Relaxed structures: F-43m BeSe(110) on P-4m2 AlInP2(100) [zincblende (110)]

4 cells of BeSe(110) on 3 of AlInP2(100), with [1-10] along [011]; the film is strained by −4.5% and −5.0% in the plane and +2.9% along its normal. The learned potential PET-MAD placed the film on the substrate, for up to three pairs of terminations. DFT then relaxed up to 6 Å on each side of the interface, with the rest of the substrate held and the rest of the film rigid, and the same atoms of each slab alone.

The interface (15 Al, 40 Be, 15 In, 30 P and 40 Se atoms), relaxed in r2SCAN+rVV10:
140
Lattice="3.9996 5.688 0 -7.9992 5.688 0 0 0 50.4" pbc="T T F"
P -2.005 3.938 6.602
P 1.995 3.938 6.602
P -2.005 9.625 6.602
In -4.005 5.266 7.185
In -0.006 5.266 7.185
In -4.005 10.954 7.185
P 0 1.528 8.74
Al -1.999 2.82 8.691
P -4 7.216 8.74
P 0 7.216 8.74
Al -5.999 8.508 8.691
Al -1.999 8.508 8.691
P -1.998 4.105 10.733
P 2.001 4.105 10.733
P -1.999 9.793 10.733
In -3.997 5.67 10.781
In 0.002 5.67 10.781
In -3.997 11.358 10.781
P 0 1.55 12.749
Al -2 2.844 12.749
Al 2 2.844 12.749
P -4 7.238 12.749
P 0 7.238 12.749
Al -2 8.532 12.749
In 0 0 14.748
P -2 4.138 14.748
P 2 4.138 14.748
In -4 5.688 14.748
In 0 5.688 14.748
P -2 9.826 14.748
P 0 1.55 16.748
Al -2 2.844 16.748
Al 2 2.844 16.748
P -4 7.238 16.748
P 0 7.238 16.748
Al -2 8.532 16.748
In 0 0 18.748
P -2 4.138 18.748
P 2 4.138 18.748
In -4 5.688 18.748
In 0 5.688 18.748
P -2 9.826 18.748
P 0.018 1.585 20.716
Al -1.99 2.833 20.748
Al 2.009 2.871 20.748
P -0.014 7.242 20.742
Al -2.027 8.482 20.695
P -4.013 7.175 20.832
P 1.986 4.31 22.619
P -2.081 9.842 22.617
In 0.026 0.101 22.745
P -1.93 3.991 22.84
In -3.96 5.467 22.77
In -0.091 5.74 22.774
P -4.091 7.265 24.556
Al -2.13 8.584 24.569
Al 2.024 3.19 24.685
P 0.289 1.504 24.798
Al -1.833 2.524 24.79
P -0.187 7.362 24.76
Se -0.726 4.199 26.633
Be -6.869 6.3 26.566
Be -0.47 6.395 26.673
Be -4.888 9.192 26.729
Se -2.732 9.796 26.672
Se -4.715 6.929 26.765
Se 1.583 6.872 27.078
Be -2.417 3.256 27.449
Be 0.279 3.441 28.61
Be -3.619 6.3 28.645
Se -1.603 6.991 28.572
Be -1.786 9.137 28.606
Se 0.465 1.272 28.659
Se 2.338 4.1 28.714
Se -3.736 4.161 28.782
Be 2.459 6.237 28.89
Se -0.654 4.129 30.522
Be -0.701 6.301 30.51
Se -4.595 6.967 30.543
Se -2.66 9.815 30.54
Be -2.695 3.442 30.602
Be -6.64 6.293 30.552
Se 1.355 6.973 30.616
Be -4.702 9.117 30.565
Se 0.36 1.284 32.43
Be 0.315 3.444 32.43
Se -3.64 4.128 32.43
Se 2.359 4.128 32.43
Be -3.684 6.288 32.43
Be 2.315 6.288 32.43
Se -1.64 6.972 32.43
Be -1.684 9.132 32.43
Be -2.684 3.444 34.306
Se -0.64 4.128 34.305
Be -6.684 6.288 34.306
Be -0.684 6.288 34.306
Se -4.64 6.972 34.305
Se 1.359 6.972 34.305
Be -4.684 9.132 34.306
Se -2.64 9.816 34.305
Se 0.36 1.284 36.18
Be 0.315 3.444 36.181
Se -3.64 4.128 36.18
Se 2.359 4.128 36.18
Be -3.684 6.288 36.181
Be 2.315 6.288 36.181
Se -1.64 6.972 36.18
Be -1.684 9.132 36.181
Be -2.684 3.444 38.056
Se -0.64 4.128 38.055
Be -6.684 6.288 38.056
Be -0.684 6.288 38.056
Se -4.64 6.972 38.055
Se 1.359 6.972 38.055
Be -4.684 9.132 38.056
Se -2.64 9.816 38.055
Se 0.368 1.277 39.937
Be 0.322 3.437 39.899
Se -3.632 4.121 39.937
Se 2.368 4.121 39.937
Be -3.678 6.281 39.899
Be 2.322 6.281 39.899
Se -1.632 6.965 39.937
Be -1.678 9.125 39.899
Se -0.644 4.126 41.762
Se -4.643 6.97 41.762
Se 1.356 6.97 41.762
Se -2.644 9.814 41.762
Be -2.699 3.45 41.868
Be -6.699 6.294 41.868
Be -0.7 6.294 41.868
Be -4.699 9.138 41.868
Be 0.618 3.225 43.244
Be -3.382 6.069 43.244
Be 2.617 6.069 43.244
Be -1.382 8.913 43.244
Se 0.453 1.214 43.834
Se -3.547 4.058 43.834
Se 2.453 4.058 43.834
Se -1.547 6.902 43.834

The strained slab of F-43m BeSe(110) alone (40 Be and 40 Se atoms), relaxed in r2SCAN+rVV10:
80
Lattice="3.9996 5.688 0 -7.9992 5.688 0 0 0 30.24" pbc="T T F"
Se -0.549 4.063 6.512
Se -4.549 6.907 6.512
Se 1.45 6.907 6.512
Se -2.549 9.751 6.512
Be -2.396 3.238 7.098
Be -6.396 6.082 7.098
Be -0.397 6.082 7.098
Be -4.396 8.926 7.098
Be 0.301 3.453 8.483
Be -3.699 6.296 8.483
Be 2.3 6.297 8.483
Be -1.699 9.141 8.483
Se 0.357 1.284 8.593
Se -3.642 4.128 8.593
Se 2.357 4.128 8.593
Se -1.643 6.972 8.593
Se -0.633 4.12 10.418
Se -4.632 6.964 10.418
Se 1.367 6.964 10.418
Se -2.632 9.808 10.418
Be -2.683 3.44 10.46
Be -6.682 6.284 10.46
Be -0.683 6.284 10.46
Be -4.682 9.128 10.46
Se 0.355 1.285 12.306
Be 0.311 3.445 12.307
Se -3.645 4.129 12.306
Se 2.355 4.129 12.306
Be -3.689 6.289 12.307
Be 2.311 6.289 12.307
Se -1.645 6.973 12.306
Be -1.689 9.133 12.307
Be -2.689 3.445 14.182
Se -0.645 4.129 14.182
Be -6.688 6.289 14.182
Be -0.689 6.289 14.182
Se -4.645 6.973 14.182
Se 1.355 6.973 14.182
Be -4.689 9.133 14.182
Se -2.645 9.817 14.182
Se 0.355 1.285 16.057
Be 0.311 3.445 16.057
Se -3.645 4.129 16.057
Se 2.355 4.129 16.057
Be -3.689 6.289 16.057
Be 2.311 6.289 16.057
Se -1.645 6.973 16.057
Be -1.689 9.133 16.057
Be -2.689 3.445 17.932
Se -0.645 4.129 17.932
Be -6.688 6.289 17.932
Be -0.689 6.289 17.932
Se -4.645 6.973 17.932
Se 1.355 6.973 17.932
Be -4.689 9.133 17.932
Se -2.645 9.817 17.932
Se 0.363 1.278 19.813
Be 0.317 3.438 19.775
Se -3.636 4.122 19.813
Se 2.363 4.122 19.813
Be -3.682 6.282 19.775
Be 2.317 6.282 19.775
Se -1.637 6.966 19.813
Be -1.683 9.126 19.775
Se -0.649 4.127 21.638
Se -4.648 6.971 21.638
Se 1.351 6.971 21.638
Se -2.648 9.815 21.638
Be -2.704 3.451 21.744
Be -6.704 6.295 21.744
Be -0.704 6.295 21.744
Be -4.704 9.139 21.744
Be 0.613 3.226 23.12
Be -3.387 6.07 23.12
Be 2.613 6.07 23.12
Be -1.387 8.914 23.12
Se 0.448 1.215 23.711
Se -3.551 4.059 23.711
Se 2.448 4.059 23.711
Se -1.552 6.903 23.711

The interface (15 Al, 40 Be, 15 In, 30 P and 40 Se atoms), relaxed in r2SCAN+rVV10:
140
Lattice="3.9996 5.688 0 -7.9992 5.688 0 0 0 51.2" pbc="T T F"
P -0.003 1.447 6.892
P -4.002 7.135 6.892
P -0.003 7.135 6.892
Al -2.002 2.474 7.567
Al -6.002 8.162 7.567
Al -2.002 8.162 7.567
In 0.002 0.021 9.017
In -3.998 5.709 9.017
In 0.002 5.709 9.017
P -2 4.163 9.185
P 2 4.163 9.185
P -2 9.851 9.185
P 0.001 1.526 11.104
P -3.999 7.214 11.104
P 0.001 7.214 11.104
Al -1.999 2.829 11.162
Al -5.998 8.517 11.162
Al -1.998 8.517 11.162
In 0 0 13.134
P -2 4.138 13.134
P 2 4.138 13.134
In -4 5.688 13.134
In 0 5.688 13.134
P -2 9.826 13.134
P 0 1.55 15.133
Al -2 2.844 15.133
Al 2 2.844 15.133
P -4 7.238 15.133
P 0 7.238 15.133
Al -2 8.532 15.133
In 0 0 17.133
P -2 4.138 17.133
P 2 4.138 17.133
In -4 5.688 17.133
In 0 5.688 17.133
P -2 9.826 17.133
P 0 1.55 19.133
Al -2 2.844 19.133
Al 2 2.844 19.133
P -4 7.238 19.133
P 0 7.238 19.133
Al -2 8.532 19.133
P -2.023 4.138 21.104
P 2.025 4.178 21.101
In -4.022 5.645 21.083
In -0.004 5.676 21.131
In 0.014 0.043 21.185
P -2.017 9.79 21.188
P -4.021 7.225 23.044
P -0.006 1.725 23.077
Al -2.086 2.853 23.091
Al -1.979 8.38 23.141
Al -5.933 8.611 23.113
P 0.015 7.109 23.233
P -2.168 9.967 24.894
In 0.147 5.235 25.006
In -4.085 5.666 24.968
P -2.172 4.127 25.09
P 2.37 4.128 25.099
In -0.029 0.553 25.311
Be -4.893 8.999 26.996
Be -2.433 3.342 27.149
Se -2.695 9.559 27.14
Se 1.336 6.867 27.214
Se -4.736 6.824 27.273
Be -6.804 6.113 27.378
Se -0.414 3.869 27.58
Be -0.384 5.925 27.955
Se -3.593 3.995 29.055
Se 2.474 3.962 29.144
Be -1.602 8.982 29.134
Be -3.755 6.139 29.158
Be 2.296 6.129 29.16
Se 0.358 1.084 29.274
Se -1.706 6.846 29.285
Be 0.456 3.236 29.392
Be -2.689 3.304 31.015
Se -2.578 9.644 31.044
Se -0.629 3.972 31.131
Be -6.672 6.103 31.105
Be -0.677 6.131 31.119
Se -4.638 6.815 31.071
Se 1.36 6.821 31.053
Be -4.63 8.982 31.052
Se 0.378 1.126 32.947
Be 0.334 3.286 32.947
Se -3.622 3.97 32.947
Se 2.378 3.97 32.947
Be -3.666 6.13 32.947
Be 2.334 6.13 32.947
Se -1.622 6.814 32.947
Be -1.666 8.974 32.947
Be -2.666 3.286 34.822
Se -0.622 3.97 34.822
Be -6.665 6.13 34.822
Be -0.666 6.13 34.822
Se -4.622 6.814 34.822
Se 1.378 6.814 34.822
Be -4.665 8.974 34.822
Se -2.622 9.658 34.822
Se 0.378 1.126 36.697
Be 0.334 3.286 36.698
Se -3.622 3.97 36.697
Se 2.378 3.97 36.697
Be -3.666 6.13 36.698
Be 2.334 6.13 36.698
Se -1.622 6.814 36.697
Be -1.666 8.974 36.698
Be -2.666 3.286 38.573
Se -0.622 3.97 38.572
Be -6.665 6.13 38.573
Be -0.666 6.13 38.573
Se -4.622 6.814 38.572
Se 1.378 6.814 38.572
Be -4.665 8.974 38.573
Se -2.622 9.658 38.572
Be 0.34 3.28 40.416
Be -3.659 6.123 40.416
Be 2.34 6.124 40.416
Be -1.659 8.967 40.416
Se 0.386 1.119 40.454
Se -3.613 3.963 40.454
Se 2.386 3.963 40.454
Se -1.614 6.807 40.454
Se -0.625 3.968 42.279
Se -4.625 6.812 42.279
Se 1.374 6.812 42.279
Se -2.625 9.656 42.279
Be -2.681 3.292 42.385
Be -6.68 6.136 42.385
Be -0.681 6.136 42.385
Be -4.681 8.98 42.385
Be 0.636 3.067 43.761
Be -3.364 5.912 43.761
Be 2.636 5.912 43.761
Be -1.364 8.755 43.761
Se 0.471 1.057 44.351
Se -3.528 3.9 44.351
Se 2.471 3.901 44.351
Se -1.528 6.745 44.351
